Relaxed structures from a DFT study of SiH(NMe2)3 adsorbed on bare amorphous InGaZnO4

They can include metastable forms and reference structures, such as a clean host or a free molecule. Learned potentials proposed many of the starting structures, and made any amorphous part.

A slab (C6Ga12H25In12N3O51SiZn12), relaxed in r2SCAN+rVV10 with the first 49 atoms held:
122
Lattice="10.829 0 0 0.3179 10.7511 0 0 0 32" pbc="T T F"
H 6.159 1.301 5.038
H 9.985 6.903 5
O 6.706 1.677 5.732
H 1.831 8.44 5.737
O 10.09 6.826 5.95
H 6.772 5.285 6.134
O 8.868 9.608 6.05
O 2.513 8.651 6.381
H 3.297 10.146 6.561
Zn 3.717 7.121 6.902
Zn 6.086 3.032 7.03
O 6.423 4.947 6.963
O 2.601 5.678 7.016
In 7.698 0.346 7.124
Zn 0.766 6.134 7.088
Ga 9.493 8.29 7.071
O 3.888 10.652 7.162
O 5.386 7.717 7.442
O 4.489 2.702 8.114
O 0.259 7.92 8.051
O 1.716 3.176 8.243
Zn 1.709 9.127 8.236
Ga 4.83 9.322 8.173
O 7.258 2.042 8.269
In 2.622 1.39 8.402
H 9.552 5.044 8.396
O 10.501 5.272 8.447
O 8.415 7.617 8.45
O 6.345 10.305 8.376
In 3.377 4.463 8.578
In 6.727 6.307 8.645
O 9.246 10.389 8.787
O 0.994 0.127 8.881
O 3.435 8.629 9.243
In 5.629 1.426 9.6
O 8.09 4.944 9.619
O 4.987 5.459 9.582
Ga 10.218 0.599 9.681
O 9.913 2.411 9.734
Zn 8.079 2.971 9.749
In 10.23 7.105 9.838
In 7.68 9.351 9.783
In 0.573 3.853 9.89
O 3.678 0.929 10.12
O 2.184 5.177 10.183
Zn 4.381 7.154 10.381
O 6.287 7.765 10.385
O 6.467 2.804 10.964
Zn 2.419 8.977 10.968
O 6.571 0.097 10.927
O 0.572 8.477 10.924
O 10.418 5.533 11.197
Zn 5.712 4.575 11.28
O 1.524 2.474 11.432
Ga 8.694 4.976 11.445
O 8.764 8.31 11.369
O 10.015 0.333 11.524
Ga 2.964 1.288 11.808
O 3.227 7.312 11.921
O 7.151 5.673 12.14
Ga 10.214 9.322 12.071
In 2.423 5.355 12.221
Ga 7.075 7.527 12.177
O 2.9 10.268 12.27
O 9.053 3.399 12.359
In 6.516 1.274 12.569
O 4.318 4.58 12.638
In 10.698 2.016 12.683
O 4.424 1.697 12.886
O 5.809 8.59 13.147
Zn 3.941 8.581 13.27
O 7.804 10.657 13.739
O 1.305 4.599 13.791
O 10.807 9.553 13.812
Ga 4.789 3.281 13.861
O 7.963 7.615 13.918
O 1.474 1.5 14.019
O 6.623 2.911 13.98
Zn 1.915 10.409 13.985
Ga 8.383 3.338 14.124
O 9.485 1.881 14.478
Ga 7.053 9.173 14.462
Zn 0.96 8.051 14.719
O 2.64 8.775 14.673
Zn 9.45 10.75 14.789
O 8.995 4.907 14.903
Ga 10.874 4.951 15.143
In 2.079 3.037 15.246
Ga 8.843 6.837 15.259
O 10.69 6.782 15.396
O 4.033 3.282 15.478
H 5.066 0.669 15.818
O 8.769 9.212 15.871
H 4.181 9.443 16.139
H 6.79 0.756 16.201
N 6.294 9.533 16.248
H 4.963 7.883 16.303
C 5.856 0.254 16.45
O 0.661 3.856 16.412
H 6.253 6.265 16.35
C 5.008 8.922 16.621
N 8.106 7.037 17.041
H 10.517 10.184 17.098
C 6.91 6.188 17.218
H 7.21 5.143 17.318
Si 7.85 8.981 17.278
H 5.608 0.46 17.496
H 9.529 0.996 17.63
H 4.88 8.96 17.707
C 10.021 10.7 17.922
H 9.377 5.599 17.965
H 10.005 7.26 17.961
H 6.359 6.495 18.111
C 9.107 6.654 18.071
N 8.801 10.006 18.304
H 6.918 8.619 18.424
H 10.723 10.717 18.763
H 8.682 6.82 19.065
C 8.383 10.401 19.636
H 7.881 0.732 19.691
H 7.465 9.886 19.914
H 9.153 10.164 20.381

A slab (C6Ga12H25In12N3O51SiZn12), relaxed in r2SCAN+rVV10 with the first 49 atoms held:
122
Lattice="10.829 0 0 0.3179 10.7511 0 0 0 32" pbc="T T F"
H 6.159 1.301 5.038
H 9.985 6.903 5
O 6.706 1.677 5.732
H 1.831 8.44 5.737
O 10.09 6.826 5.95
H 6.772 5.285 6.134
O 8.868 9.608 6.05
O 2.513 8.651 6.381
H 3.297 10.146 6.561
Zn 3.717 7.121 6.902
Zn 6.086 3.032 7.03
O 6.423 4.947 6.963
O 2.601 5.678 7.016
In 7.698 0.346 7.124
Zn 0.766 6.134 7.088
Ga 9.493 8.29 7.071
O 3.888 10.652 7.162
O 5.386 7.717 7.442
O 4.489 2.702 8.114
O 0.259 7.92 8.051
O 1.716 3.176 8.243
Zn 1.709 9.127 8.236
Ga 4.83 9.322 8.173
O 7.258 2.042 8.269
In 2.622 1.39 8.402
H 9.552 5.044 8.396
O 10.501 5.272 8.447
O 8.415 7.617 8.45
O 6.345 10.305 8.376
In 3.377 4.463 8.578
In 6.727 6.307 8.645
O 9.246 10.389 8.787
O 0.994 0.127 8.881
O 3.435 8.629 9.243
In 5.629 1.426 9.6
O 8.09 4.944 9.619
O 4.987 5.459 9.582
Ga 10.218 0.599 9.681
O 9.913 2.411 9.734
Zn 8.079 2.971 9.749
In 10.23 7.105 9.838
In 7.68 9.351 9.783
In 0.573 3.853 9.89
O 3.678 0.929 10.12
O 2.184 5.177 10.183
Zn 4.381 7.154 10.381
O 6.287 7.765 10.385
O 6.467 2.804 10.964
Zn 2.419 8.977 10.968
O 6.533 0.062 10.966
O 0.609 8.401 11.03
O 10.44 5.522 11.192
O 8.832 8.291 11.171
Zn 5.72 4.573 11.275
O 1.512 2.453 11.42
Ga 8.702 5.006 11.417
O 9.999 0.268 11.524
Ga 2.945 1.263 11.801
O 3.242 7.313 11.923
Ga 10.181 9.241 12.117
In 2.388 5.39 12.217
O 7.167 5.672 12.171
Ga 7.126 7.538 12.152
O 9.027 3.398 12.264
O 2.92 10.244 12.296
In 6.462 1.181 12.63
In 10.666 1.992 12.622
O 4.291 4.592 12.601
O 4.393 1.701 12.871
O 5.817 8.339 13.336
Zn 3.935 8.481 13.339
O 8.387 7.838 13.545
Ga 4.745 3.299 13.818
O 1.267 4.669 13.807
O 10.727 9.587 13.888
O 1.417 1.473 14.007
O 6.576 2.87 13.975
Ga 8.322 3.365 13.994
Zn 1.875 10.373 13.973
O 7.631 10.562 13.959
O 9.432 1.937 14.362
Ga 7.026 8.933 14.648
Zn 9.045 0.089 14.727
O 2.574 8.729 14.691
O 8.92 4.902 14.83
Zn 0.876 8.024 14.76
H 4.265 0.012 15.019
Ga 8.693 6.773 15
In 2.019 3.055 15.175
Ga 10.807 4.977 15.163
H 5.604 1.106 15.371
O 3.971 3.31 15.429
O 10.544 6.788 15.433
C 4.961 0.343 15.795
O 7.638 7.803 16.025
H 4.319 8.767 16.267
N 6.079 9.941 16.263
O 0.572 3.802 16.367
H 4.392 0.787 16.615
H 6.539 2.393 16.692
N 9.047 10.65 16.805
H 8.771 2.038 16.912
C 5.147 8.991 16.945
H 10.933 9.69 16.864
H 10.338 1.275 16.954
H 9.526 8.59 16.997
H 5.682 8.079 17.196
C 9.31 1.183 17.306
C 9.933 9.554 17.291
Si 7.359 10.391 17.463
C 6.359 2.365 17.767
H 4.728 9.452 17.848
H 5.339 2.731 17.922
H 7.054 3.067 18.246
N 6.531 1.025 18.315
H 9.301 1.219 18.401
H 7.457 9.299 18.442
H 10.033 9.588 18.381
C 6.39 1.011 19.761
H 5.4 1.379 20.056
H 6.507 0.001 20.154
H 7.139 1.656 20.24

A slab (C6Ga12H25In12N3O51SiZn12), relaxed in r2SCAN+rVV10 with the first 49 atoms held:
122
Lattice="10.829 0 0 0.3179 10.7511 0 0 0 32" pbc="T T F"
H 6.159 1.301 5.038
H 9.985 6.903 5
O 6.706 1.677 5.732
H 1.831 8.44 5.737
O 10.09 6.826 5.95
H 6.772 5.285 6.134
O 8.868 9.608 6.05
O 2.513 8.651 6.381
H 3.297 10.146 6.561
Zn 3.717 7.121 6.902
Zn 6.086 3.032 7.03
O 6.423 4.947 6.963
O 2.601 5.678 7.016
In 7.698 0.346 7.124
Zn 0.766 6.134 7.088
Ga 9.493 8.29 7.071
O 3.888 10.652 7.162
O 5.386 7.717 7.442
O 4.489 2.702 8.114
O 0.259 7.92 8.051
O 1.716 3.176 8.243
Zn 1.709 9.127 8.236
Ga 4.83 9.322 8.173
O 7.258 2.042 8.269
In 2.622 1.39 8.402
H 9.552 5.044 8.396
O 10.501 5.272 8.447
O 8.415 7.617 8.45
O 6.345 10.305 8.376
In 3.377 4.463 8.578
In 6.727 6.307 8.645
O 9.246 10.389 8.787
O 0.994 0.127 8.881
O 3.435 8.629 9.243
In 5.629 1.426 9.6
O 8.09 4.944 9.619
O 4.987 5.459 9.582
Ga 10.218 0.599 9.681
O 9.913 2.411 9.734
Zn 8.079 2.971 9.749
In 10.23 7.105 9.838
In 7.68 9.351 9.783
In 0.573 3.853 9.89
O 3.678 0.929 10.12
O 2.184 5.177 10.183
Zn 4.381 7.154 10.381
O 6.287 7.765 10.385
O 6.467 2.804 10.964
Zn 2.419 8.977 10.968
O 0.565 8.484 10.929
O 6.618 0.114 10.95
O 10.427 5.548 11.197
Zn 5.723 4.575 11.294
O 1.507 2.479 11.447
Ga 8.692 5.01 11.43
O 8.764 8.311 11.37
O 9.995 0.335 11.526
Ga 2.938 1.282 11.792
O 3.182 7.294 11.901
Ga 10.211 9.324 12.077
In 2.391 5.338 12.219
O 7.167 5.708 12.167
Ga 7.081 7.566 12.17
O 9.05 3.454 12.35
O 2.819 10.288 12.272
In 6.47 1.224 12.627
O 4.296 4.582 12.618
In 10.664 2.03 12.682
O 4.38 1.688 12.887
O 5.714 8.621 12.947
Zn 3.878 8.537 13.267
O 1.247 4.562 13.766
O 6.565 2.926 13.938
Ga 4.734 3.282 13.85
O 10.691 9.543 13.852
O 7.876 7.785 13.963
Zn 1.894 10.413 14.014
O 7.562 10.644 14.036
O 1.369 1.487 14.082
Ga 8.31 3.372 14.079
O 9.375 1.891 14.392
Ga 6.633 9.131 14.495
Zn 0.953 8.024 14.637
O 2.617 8.772 14.673
Zn 9.003 0.01 14.794
O 8.884 4.933 14.931
Ga 10.799 4.933 15.101
In 2.03 3.043 15.248
Ga 8.765 6.824 15.18
O 10.631 6.764 15.228
O 3.973 3.325 15.461
H 5.76 9.098 15.747
O 0.545 3.818 16.369
H 0.75 10.7 16.392
O 8.416 7.743 16.7
H 0.36 8.989 16.739
N 9.536 10.329 16.836
H 9.711 1.644 16.91
C 10.978 10.026 17.012
H 7.998 1.285 17.167
C 9.011 0.95 17.384
Si 8.581 8.986 17.694
H 6.256 7.649 17.759
H 5.056 8.934 17.906
H 10.5 6.933 17.997
H 0.456 10.153 18.055
N 7.048 9.563 18.178
H 5.518 0.528 18.344
C 6.001 8.552 18.309
H 9.187 0.974 18.466
C 6.329 0.018 18.879
H 7.144 0.722 19.003
C 10.535 7.442 18.96
N 9.513 8.467 19.035
H 0.718 7.853 19.096
H 5.84 8.289 19.363
H 10.381 6.689 19.742
H 6.272 10.521 19.882
C 9.48 9.136 20.317
H 8.647 9.837 20.366
H 10.408 9.692 20.523
H 9.352 8.409 21.13
